Relaxed crystal structures

TaNbW2B4 (Pmm2), relaxed in r2SCAN:
{"group": "Pmm2", "cell": {"a": 3.123, "b": 3.227, "c": 8.564}, "sites": [["Ta", "1a", 0, 0, 0], ["Nb", "1b", 0, 0.5, 0.5002], ["W", "1c", 0.5, 0, 0.2896], ["W", "1d", 0.5, 0.5, 0.7913], ["B", "1a", 0, 0, 0.7083], ["B", "1b", 0, 0.5, 0.2072], ["B", "1c", 0.5, 0, 0.5885], ["B", "1d", 0.5, 0.5, 0.0865]]}

Nb2WB6 (P6/mmm), relaxed in r2SCAN:
{"group": "P6/mmm", "cell": {"a": 5.333, "c": 3.305}, "sites": [["W", "1a", 0, 0, 0], ["Nb", "2c", "1/3", "2/3", 0], ["B", "6k", 0.3316, 0, 0.5]]}

NbB3 (P63/mmc), relaxed in r2SCAN:
{"group": "P6_3/mmc", "cell": {"a": 5.273, "c": 6.582}, "sites": [["Nb", "2b", 0, 0, 0.25], ["Nb", "2c", "1/3", "2/3", 0.25], ["B", "12i", 0.3355, 0, 0]]}

NbB (P63/mmc), relaxed in r2SCAN:
{"group": "P6_3/mmc", "cell": {"a": 3.1, "c": 11.411}, "sites": [["Nb", "4f", "1/3", "2/3", 0.1096], ["B", "2b", 0, 0, 0.25], ["B", "2d", "1/3", "2/3", 0.75]]}

NbB2 (P63/mmc), relaxed in r2SCAN:
{"group": "P6_3/mmc", "cell": {"a": 3.008, "c": 8.052}, "sites": [["Nb", "2c", "1/3", "2/3", 0.25], ["B", "4f", "1/3", "2/3", 0.5338]]}

TaWB4 (P-6m2), relaxed in r2SCAN:
{"group": "P-6m2", "cell": {"a": 2.957, "c": 7.888}, "sites": [["Ta", "1c", "1/3", "2/3", 0], ["W", "1f", "2/3", "1/3", 0.5], ["B", "2i", "2/3", "1/3", 0.2201], ["B", "2h", "1/3", "2/3", 0.2954]]}
